Relaxed structures from a DFT study of Ru(Me-amd)2 adsorbed on Ru(10-11)

They can include metastable forms and reference structures, such as a clean host or a free molecule. Learned potentials proposed many of the starting structures, and made any amorphous part.

A slab (C8H18N4Ru97), relaxed in rev-vdW-DF2 with the first 48 atoms held:
127
Lattice="12.7002 0 0 -2.2867 12.4927 0 0 0 25" pbc="T T F"
Ru -0.196 1.928 6
Ru 6.154 1.928 6
Ru 1.54 4.01 6
Ru 7.89 4.01 6
Ru 3.275 6.092 6
Ru 9.625 6.092 6
Ru -1.339 8.174 6
Ru 5.011 8.174 6
Ru 0.396 10.256 6
Ru 6.746 10.256 6
Ru 2.132 12.338 6
Ru 8.482 12.338 6
Ru 2.401 1.528 6.343
Ru 8.751 1.528 6.343
Ru 4.136 3.61 6.343
Ru 10.486 3.61 6.343
Ru -0.478 5.692 6.343
Ru 5.872 5.692 6.343
Ru 1.257 7.774 6.343
Ru 7.607 7.774 6.343
Ru 2.993 9.856 6.343
Ru 9.343 9.856 6.343
Ru -1.622 11.938 6.343
Ru 4.728 11.938 6.343
Ru 4.419 1.61 8.058
Ru 10.769 1.61 8.058
Ru -0.196 3.692 8.058
Ru 6.154 3.692 8.058
Ru 1.54 5.774 8.058
Ru 7.89 5.774 8.058
Ru 3.275 7.856 8.058
Ru 9.625 7.856 8.058
Ru -1.339 9.939 8.058
Ru 5.011 9.939 8.058
Ru 0.396 12.021 8.058
Ru 6.746 12.021 8.058
Ru 0.665 1.21 8.401
Ru 7.015 1.21 8.401
Ru 2.401 3.292 8.401
Ru 8.751 3.292 8.401
Ru 4.136 5.374 8.401
Ru 10.486 5.374 8.401
Ru -0.478 7.456 8.401
Ru 5.872 7.456 8.401
Ru 1.257 9.539 8.401
Ru 7.607 9.539 8.401
Ru 2.993 11.621 8.401
Ru 9.343 11.621 8.401
Ru 9.018 1.297 10.149
Ru 4.409 3.392 10.143
Ru 10.761 3.388 10.149
Ru -0.206 5.469 10.135
Ru 1.538 7.55 10.149
Ru 7.871 7.545 10.143
Ru 3.264 9.62 10.149
Ru 4.997 11.71 10.135
Ru 2.672 1.298 10.152
Ru 6.15 5.46 10.15
Ru 9.618 9.63 10.151
Ru -1.346 11.708 10.176
Ru 5.257 0.899 10.471
Ru 11.65 0.875 10.52
Ru 0.664 2.965 10.483
Ru 7.035 2.978 10.49
Ru 8.751 5.036 10.49
Ru 2.394 5.064 10.483
Ru 4.129 7.145 10.474
Ru 10.476 7.16 10.471
Ru -0.498 9.232 10.468
Ru 5.863 9.226 10.483
Ru 1.243 11.32 10.468
Ru 7.616 11.305 10.483
Ru 7.25 0.941 12.13
Ru 2.71 3.07 12.137
Ru 4.435 5.135 12.144
Ru 10.793 5.191 12.13
Ru -0.172 7.224 12.135
Ru 6.161 7.205 12.144
Ru 1.548 9.296 12.14
Ru 7.881 9.274 12.137
Ru 3.277 11.362 12.135
Ru 0.999 0.985 12.245
Ru 9.071 3.026 12.234
Ru 9.624 11.332 12.245
Ru 3.608 0.609 12.415
Ru 5.272 2.681 12.414
Ru 0.671 4.792 12.4
Ru 6.997 4.754 12.42
Ru 2.392 6.839 12.43
Ru 8.725 6.824 12.415
Ru 10.464 8.833 12.415
Ru 4.117 8.908 12.43
Ru 5.821 10.97 12.4
Ru 9.803 0.494 12.476
Ru 11.693 2.761 12.476
Ru -0.454 10.964 12.507
Ru 11.693 0.84 14.217
N 1.05 0.595 14.297
C 9.62 2.569 14.335
N 10.016 11.353 14.297
N 9.634 1.09 14.414
N 11.077 2.82 14.413
C -1.236 11.615 14.398
H 1.825 2.42 14.968
H 8.359 10.264 14.967
H 2.982 1.072 15.056
H 9.892 9.366 15.054
H 7.699 0.665 15.171
C 1.918 1.351 15.199
H 7.688 3.03 15.168
H 8.819 4.387 15.166
H 11.149 4.8 15.169
C 9.428 10.363 15.198
C 8.74 3.303 15.324
H -0.031 3.877 15.268
H 6.593 11.828 15.269
C 8.757 0.421 15.373
C 11.578 3.803 15.372
H -0.55 9.895 15.5
H 0.58 11.25 15.501
C -0.485 10.989 15.554
H 1.644 1.17 16.254
H 9.557 10.663 16.253
H 9.007 0.717 16.407
H 9.011 3.078 16.374
H 11.333 3.505 16.407
H -0.88 11.318 16.535

A slab (C8H18N4Ru97), relaxed in rev-vdW-DF2 with the first 48 atoms held:
127
Lattice="12.7002 0 0 -2.2867 12.4927 0 0 0 25" pbc="T T F"
Ru -0.196 1.928 6
Ru 6.154 1.928 6
Ru 1.54 4.01 6
Ru 7.89 4.01 6
Ru 3.275 6.092 6
Ru 9.625 6.092 6
Ru -1.339 8.174 6
Ru 5.011 8.174 6
Ru 0.396 10.256 6
Ru 6.746 10.256 6
Ru 2.132 12.338 6
Ru 8.482 12.338 6
Ru 2.401 1.528 6.343
Ru 8.751 1.528 6.343
Ru 4.136 3.61 6.343
Ru 10.486 3.61 6.343
Ru -0.478 5.692 6.343
Ru 5.872 5.692 6.343
Ru 1.257 7.774 6.343
Ru 7.607 7.774 6.343
Ru 2.993 9.856 6.343
Ru 9.343 9.856 6.343
Ru -1.622 11.938 6.343
Ru 4.728 11.938 6.343
Ru 4.419 1.61 8.058
Ru 10.769 1.61 8.058
Ru -0.196 3.692 8.058
Ru 6.154 3.692 8.058
Ru 1.54 5.774 8.058
Ru 7.89 5.774 8.058
Ru 3.275 7.856 8.058
Ru 9.625 7.856 8.058
Ru -1.339 9.939 8.058
Ru 5.011 9.939 8.058
Ru 0.396 12.021 8.058
Ru 6.746 12.021 8.058
Ru 0.665 1.21 8.401
Ru 7.015 1.21 8.401
Ru 2.401 3.292 8.401
Ru 8.751 3.292 8.401
Ru 4.136 5.374 8.401
Ru 10.486 5.374 8.401
Ru -0.478 7.456 8.401
Ru 5.872 7.456 8.401
Ru 1.257 9.539 8.401
Ru 7.607 9.539 8.401
Ru 2.993 11.621 8.401
Ru 9.343 11.621 8.401
Ru 2.683 1.297 10.15
Ru 9.018 1.296 10.146
Ru 4.414 3.374 10.15
Ru 6.148 5.469 10.14
Ru 7.875 7.552 10.131
Ru 3.269 9.635 10.145
Ru 9.61 9.633 10.132
Ru -1.352 11.707 10.14
Ru 10.758 3.383 10.152
Ru -0.203 5.462 10.174
Ru 1.529 7.547 10.152
Ru 5.003 11.71 10.15
Ru 5.275 0.896 10.479
Ru 11.623 0.91 10.47
Ru 0.647 2.981 10.463
Ru 7.008 2.984 10.483
Ru 2.391 5.073 10.463
Ru 8.772 5.081 10.511
Ru 4.117 7.142 10.47
Ru -0.498 9.195 10.511
Ru 5.863 9.225 10.467
Ru 1.246 11.308 10.483
Ru 7.602 11.31 10.467
Ru 10.503 7.124 10.558
Ru 0.978 0.964 12.135
Ru 7.314 0.952 12.146
Ru 2.711 3.034 12.134
Ru 9.025 3.027 12.138
Ru 4.434 5.111 12.135
Ru 6.139 7.207 12.128
Ru 1.568 9.316 12.138
Ru 7.868 9.321 12.114
Ru 3.3 11.373 12.146
Ru 9.637 11.403 12.128
Ru 10.793 5.065 12.276
Ru -0.118 7.211 12.276
Ru 3.539 0.579 12.432
Ru 9.881 0.572 12.42
Ru 11.613 2.568 12.412
Ru 5.274 2.661 12.432
Ru 6.982 4.741 12.41
Ru 2.485 6.854 12.412
Ru 4.137 8.916 12.42
Ru -0.486 11.017 12.41
Ru 5.865 10.991 12.433
Ru 0.722 4.691 12.479
Ru 8.692 6.831 12.494
Ru 10.466 8.96 12.494
Ru 10.711 6.951 14.24
N 11.29 4.995 14.32
N 0.04 6.735 14.32
C 0.04 5.26 14.401
N 8.667 7.166 14.642
N 10.129 8.925 14.643
H 7.756 5.303 14.928
H -0.889 10.135 14.932
H 11.181 2.987 15.023
H 9.65 3.893 15.014
H 1.996 7.202 15.023
H 0.831 8.546 15.013
C 10.726 3.982 15.209
C 0.935 7.471 15.209
C 9.06 8.326 15.258
H 10.274 10.923 15.344
C 7.758 6.296 15.401
H 6.728 6.687 15.358
C 10.829 9.973 15.4
H 0.746 3.524 15.461
C 0.811 4.617 15.533
H 1.875 4.879 15.461
H 10.894 4.255 16.267
H 0.697 7.258 16.267
H 7.272 8.745 16.333
C 8.355 8.893 16.45
H 0.435 4.931 16.527
H 8.081 6.195 16.451
H -1.724 9.678 16.453
H 8.548 9.969 16.535
H 8.662 8.41 17.39
